Relaxed structures from a DFT study of O2 adsorbed on Si-terminated MnP-type RhSi(011) (axes b < a < c)

They can include metastable forms and reference structures, such as a clean host or a free molecule. Learned potentials proposed many of the starting structures, and made any amorphous part.

A slab (O2Rh48Si48), relaxed in rev-vdW-DF2 with the first 48 atoms held:
98
Lattice="13.2151 0 0 -5.5688 11.9845 0 0 0 22.5" pbc="T T F"
Si 12.645 1.027 6
Si 5.431 1.414 6
Si 7.949 4.023 6
Si 0.735 4.41 6
Si 3.253 7.019 6
Si 9.255 7.406 6
Si -1.443 10.016 6
Si 4.559 10.403 6
Rh 10.353 0.718 6.726
Rh 1.421 2.201 6.726
Rh 5.657 3.714 6.726
Rh 9.94 5.197 6.726
Rh 0.961 6.71 6.726
Rh 5.244 8.194 6.726
Rh -3.735 9.707 6.726
Rh 0.548 11.19 6.726
Rh 3.475 0.243 6.992
Rh 7.711 1.756 6.992
Rh -1.221 3.239 6.992
Rh 3.015 4.752 6.992
Rh 7.298 6.235 6.992
Rh -1.681 7.748 6.992
Rh 2.602 9.231 6.992
Rh 6.838 10.744 6.992
Si 3.701 2.543 7.718
Si 9.702 2.93 7.718
Si -0.995 5.539 7.718
Si 5.006 5.926 7.718
Si 7.524 8.535 7.718
Si 0.31 8.922 7.718
Si 2.828 11.531 7.718
Si -4.386 11.918 7.718
Si 0.161 2.173 8.795
Si 6.162 2.559 8.795
Si 8.68 5.169 8.795
Si 1.466 5.556 8.795
Si 3.984 8.165 8.795
Si -3.23 8.552 8.795
Si -0.712 11.161 8.795
Si 5.289 11.548 8.795
Rh 6.848 0.35 9.521
Rh 11.084 1.863 9.521
Rh 2.152 3.346 9.521
Rh 6.388 4.859 9.521
Rh -2.544 6.343 9.521
Rh 1.692 7.856 9.521
Rh 5.975 9.339 9.521
Rh -3.004 10.852 9.521
Rh 4.228 1.394 9.739
Rh 8.45 2.926 9.741
Rh -0.488 4.357 9.709
Rh 3.744 5.927 9.727
Rh 8.052 7.386 9.734
Rh -0.954 8.937 9.662
Rh 7.568 11.916 9.726
Rh 3.339 10.378 9.752
Si -0.263 6.721 10.341
Si 9.126 0.711 10.494
Si 1.936 1.07 10.49
Si 4.441 3.709 10.468
Si 5.751 7.08 10.48
Si 8.245 9.702 10.468
Si 1.05 10.043 10.543
Si 10.434 4.093 10.565
Si 0.919 3.4 11.634
Si -2.364 9.821 11.642
Si 5.633 0.445 11.684
Si 11.708 0.839 11.676
Si 7.091 3.82 11.696
Si 9.477 6.444 11.715
Si 2.269 6.836 11.735
Si 4.699 9.47 11.687
Rh -1.695 7.595 12.002
Rh 3.017 4.576 12.215
Rh 0.322 5.586 12.235
Rh 6.83 10.587 12.242
Rh 3.33 0.183 12.283
Rh 7.729 1.599 12.282
Rh -1.385 3.205 12.301
Rh 7.153 6.187 12.263
Rh 2.418 9.134 12.341
Rh 0.728 1.17 12.52
Rh 5.04 2.652 12.482
Rh 4.538 7.166 12.498
Rh 8.842 8.651 12.478
Rh 4.151 11.662 12.521
Rh 9.31 4.266 12.649
Rh -0.161 10.119 12.559
Si 2.738 2.361 13.046
Si 5.252 4.955 13.005
Si 6.534 8.359 13.028
Si -4.146 10.939 13.037
Si 9.952 1.993 13.09
Si 1.839 11.318 13.083
Si -1.792 5.532 13.328
Si 0.259 7.785 13.34
O -1.282 6.071 14.879
O -0.21 7.2 14.889

A slab (O2Rh48Si48), relaxed in rev-vdW-DF2 with the first 48 atoms held:
98
Lattice="13.2151 0 0 -5.5688 11.9845 0 0 0 22.5" pbc="T T F"
Si 12.645 1.027 6
Si 5.431 1.414 6
Si 7.949 4.023 6
Si 0.735 4.41 6
Si 3.253 7.019 6
Si 9.255 7.406 6
Si -1.443 10.016 6
Si 4.559 10.403 6
Rh 10.353 0.718 6.726
Rh 1.421 2.201 6.726
Rh 5.657 3.714 6.726
Rh 9.94 5.197 6.726
Rh 0.961 6.71 6.726
Rh 5.244 8.194 6.726
Rh -3.735 9.707 6.726
Rh 0.548 11.19 6.726
Rh 3.475 0.243 6.992
Rh 7.711 1.756 6.992
Rh -1.221 3.239 6.992
Rh 3.015 4.752 6.992
Rh 7.298 6.235 6.992
Rh -1.681 7.748 6.992
Rh 2.602 9.231 6.992
Rh 6.838 10.744 6.992
Si 3.701 2.543 7.718
Si 9.702 2.93 7.718
Si -0.995 5.539 7.718
Si 5.006 5.926 7.718
Si 7.524 8.535 7.718
Si 0.31 8.922 7.718
Si 2.828 11.531 7.718
Si -4.386 11.918 7.718
Si 0.161 2.173 8.795
Si 6.162 2.559 8.795
Si 8.68 5.169 8.795
Si 1.466 5.556 8.795
Si 3.984 8.165 8.795
Si -3.23 8.552 8.795
Si -0.712 11.161 8.795
Si 5.289 11.548 8.795
Rh 6.848 0.35 9.521
Rh 11.084 1.863 9.521
Rh 2.152 3.346 9.521
Rh 6.388 4.859 9.521
Rh -2.544 6.343 9.521
Rh 1.692 7.856 9.521
Rh 5.975 9.339 9.521
Rh -3.004 10.852 9.521
Rh 4.225 1.395 9.732
Rh 8.441 2.917 9.732
Rh -0.47 4.392 9.735
Rh 3.74 5.922 9.728
Rh 8.05 7.387 9.73
Rh -0.96 8.91 9.719
Rh 3.354 10.383 9.711
Rh 7.566 11.91 9.731
Si 9.122 0.701 10.494
Si 1.928 1.082 10.481
Si 4.43 3.708 10.472
Si 10.446 4.083 10.49
Si -0.263 6.712 10.496
Si 5.753 7.076 10.469
Si 8.25 9.698 10.479
Si 1.053 10.068 10.461
Si 5.624 0.455 11.675
Si 11.703 0.8 11.667
Si 0.912 3.465 11.667
Si 7.02 3.788 11.667
Si 9.454 6.462 11.67
Si 2.251 6.817 11.692
Si 4.738 9.473 11.653
Si -2.378 9.774 11.658
Rh 3.015 4.583 12.234
Rh 7.139 6.166 12.246
Rh -1.672 7.56 12.231
Rh 2.449 9.165 12.178
Rh 3.315 0.169 12.251
Rh 7.708 1.572 12.266
Rh -1.39 3.166 12.267
Rh 6.84 10.575 12.259
Rh -0.149 10.134 12.45
Rh 0.72 1.173 12.503
Rh 5.017 2.643 12.49
Rh 9.24 4.179 12.513
Rh 0.326 5.637 12.473
Rh 4.528 7.163 12.47
Rh 8.837 8.638 12.496
Rh 4.143 11.64 12.526
Si 2.717 2.355 13.036
Si 5.237 4.958 13.025
Si 6.525 8.339 13.029
Si -4.147 10.941 13.042
Si 9.931 1.959 13.054
Si -1.962 5.361 13.074
Si 1.832 11.291 13.079
Si 0.481 7.967 13.45
O 1.465 7.664 14.808
O 0.087 8.323 15.074

A slab (O2Rh48Si48), relaxed in rev-vdW-DF2 with the first 48 atoms held:
98
Lattice="13.2151 0 0 -5.5688 11.9845 0 0 0 22.5" pbc="T T F"
Si 12.645 1.027 6
Si 5.431 1.414 6
Si 7.949 4.023 6
Si 0.735 4.41 6
Si 3.253 7.019 6
Si 9.255 7.406 6
Si -1.443 10.016 6
Si 4.559 10.403 6
Rh 10.353 0.718 6.726
Rh 1.421 2.201 6.726
Rh 5.657 3.714 6.726
Rh 9.94 5.197 6.726
Rh 0.961 6.71 6.726
Rh 5.244 8.194 6.726
Rh -3.735 9.707 6.726
Rh 0.548 11.19 6.726
Rh 3.475 0.243 6.992
Rh 7.711 1.756 6.992
Rh -1.221 3.239 6.992
Rh 3.015 4.752 6.992
Rh 7.298 6.235 6.992
Rh -1.681 7.748 6.992
Rh 2.602 9.231 6.992
Rh 6.838 10.744 6.992
Si 3.701 2.543 7.718
Si 9.702 2.93 7.718
Si -0.995 5.539 7.718
Si 5.006 5.926 7.718
Si 7.524 8.535 7.718
Si 0.31 8.922 7.718
Si 2.828 11.531 7.718
Si -4.386 11.918 7.718
Si 0.161 2.173 8.795
Si 6.162 2.559 8.795
Si 8.68 5.169 8.795
Si 1.466 5.556 8.795
Si 3.984 8.165 8.795
Si -3.23 8.552 8.795
Si -0.712 11.161 8.795
Si 5.289 11.548 8.795
Rh 6.848 0.35 9.521
Rh 11.084 1.863 9.521
Rh 2.152 3.346 9.521
Rh 6.388 4.859 9.521
Rh -2.544 6.343 9.521
Rh 1.692 7.856 9.521
Rh 5.975 9.339 9.521
Rh -3.004 10.852 9.521
Rh 4.229 1.394 9.735
Rh 8.438 2.945 9.662
Rh 3.745 5.923 9.726
Rh 8.051 7.387 9.739
Rh -0.942 8.919 9.741
Rh 3.335 10.349 9.709
Rh 7.567 11.919 9.726
Rh -0.484 4.385 9.752
Si 9.129 0.729 10.341
Si 1.928 1.088 10.48
Si 4.422 3.71 10.468
Si 10.442 4.05 10.543
Si -0.266 6.703 10.493
Si 5.759 7.062 10.49
Si 8.265 9.701 10.468
Si 1.042 10.085 10.566
Si 7.028 3.828 11.641
Si 4.742 9.392 11.634
Si 5.655 0.452 11.716
Si 11.66 0.843 11.735
Si 0.875 3.478 11.688
Si 9.455 6.437 11.684
Si 2.316 6.831 11.676
Si -2.301 9.812 11.696
Rh 7.698 1.603 12.002
Rh 3.006 4.594 12.241
Rh 6.841 10.568 12.214
Rh 4.145 11.577 12.235
Rh 3.329 0.194 12.263
Rh -1.407 3.141 12.343
Rh 7.152 6.176 12.283
Rh -1.663 7.591 12.282
Rh 2.438 9.196 12.301
Rh 0.715 1.173 12.499
Rh 5.019 2.658 12.478
Rh 0.327 5.669 12.52
Rh 4.55 7.162 12.521
Rh 8.863 8.644 12.482
Rh 9.23 4.127 12.557
Rh -0.083 10.257 12.649
Si 2.711 2.366 13.028
Si 5.245 4.946 13.037
Si 6.56 8.353 13.045
Si -4.14 10.947 13.006
Si -1.985 5.326 13.083
Si 0.56 7.985 13.09
Si 9.652 1.792 13.34
Si 2.031 11.521 13.328
O 8.102 0.078 14.878
O 9.187 1.206 14.888

A slab (O2Rh48Si48), relaxed in rev-vdW-DF2 with the first 48 atoms held:
98
Lattice="13.2151 0 0 -5.5688 11.9845 0 0 0 22.5" pbc="T T F"
Si 12.645 1.027 6
Si 5.431 1.414 6
Si 7.949 4.023 6
Si 0.735 4.41 6
Si 3.253 7.019 6
Si 9.255 7.406 6
Si -1.443 10.016 6
Si 4.559 10.403 6
Rh 10.353 0.718 6.726
Rh 1.421 2.201 6.726
Rh 5.657 3.714 6.726
Rh 9.94 5.197 6.726
Rh 0.961 6.71 6.726
Rh 5.244 8.194 6.726
Rh -3.735 9.707 6.726
Rh 0.548 11.19 6.726
Rh 3.475 0.243 6.992
Rh 7.711 1.756 6.992
Rh -1.221 3.239 6.992
Rh 3.015 4.752 6.992
Rh 7.298 6.235 6.992
Rh -1.681 7.748 6.992
Rh 2.602 9.231 6.992
Rh 6.838 10.744 6.992
Si 3.701 2.543 7.718
Si 9.702 2.93 7.718
Si -0.995 5.539 7.718
Si 5.006 5.926 7.718
Si 7.524 8.535 7.718
Si 0.31 8.922 7.718
Si 2.828 11.531 7.718
Si -4.386 11.918 7.718
Si 0.161 2.173 8.795
Si 6.162 2.559 8.795
Si 8.68 5.169 8.795
Si 1.466 5.556 8.795
Si 3.984 8.165 8.795
Si -3.23 8.552 8.795
Si -0.712 11.161 8.795
Si 5.289 11.548 8.795
Rh 6.848 0.35 9.521
Rh 11.084 1.863 9.521
Rh 2.152 3.346 9.521
Rh 6.388 4.859 9.521
Rh -2.544 6.343 9.521
Rh 1.692 7.856 9.521
Rh 5.975 9.339 9.521
Rh -3.004 10.852 9.521
Rh 4.222 1.389 9.729
Rh 8.442 2.921 9.727
Rh -0.475 4.392 9.735
Rh 3.743 5.915 9.731
Rh 8.049 7.388 9.732
Rh 3.361 10.384 9.719
Rh 7.567 11.907 9.732
Rh -0.933 8.951 9.802
Si 9.128 0.705 10.478
Si 1.924 1.084 10.482
Si 4.429 3.703 10.47
Si 10.447 4.077 10.489
Si -0.276 6.701 10.505
Si 5.753 7.075 10.475
Si 8.242 9.693 10.482
Si 1.095 10.084 10.471
Si 5.64 0.438 11.638
Si 11.695 0.795 11.671
Si 0.912 3.458 11.667
Si 7.017 3.784 11.658
Si 9.449 6.454 11.671
Si 2.303 6.782 11.661
Si 4.727 9.446 11.657
Si -2.429 9.746 11.661
Rh 3.304 0.158 12.238
Rh 7.708 1.565 12.221
Rh 3.017 4.567 12.249
Rh 2.419 9.158 12.231
Rh -1.388 3.158 12.268
Rh 7.137 6.159 12.255
Rh -1.686 7.548 12.318
Rh 6.823 10.565 12.256
Rh 0.712 1.163 12.507
Rh 5.017 2.625 12.477
Rh 9.233 4.153 12.507
Rh 0.325 5.632 12.513
Rh 4.53 7.149 12.488
Rh 8.82 8.627 12.512
Rh -0.236 10.13 12.456
Rh 4.125 11.616 12.494
Si 2.718 2.337 13.032
Si 5.245 4.934 13.03
Si 6.515 8.331 13.043
Si -4.176 10.937 13.046
Si 9.915 1.931 13.068
Si -1.988 5.327 13.063
Si 0.568 7.946 13.079
Si 1.856 11.303 13.201
O -0.202 10.779 14.447
O 1.071 11.398 14.711
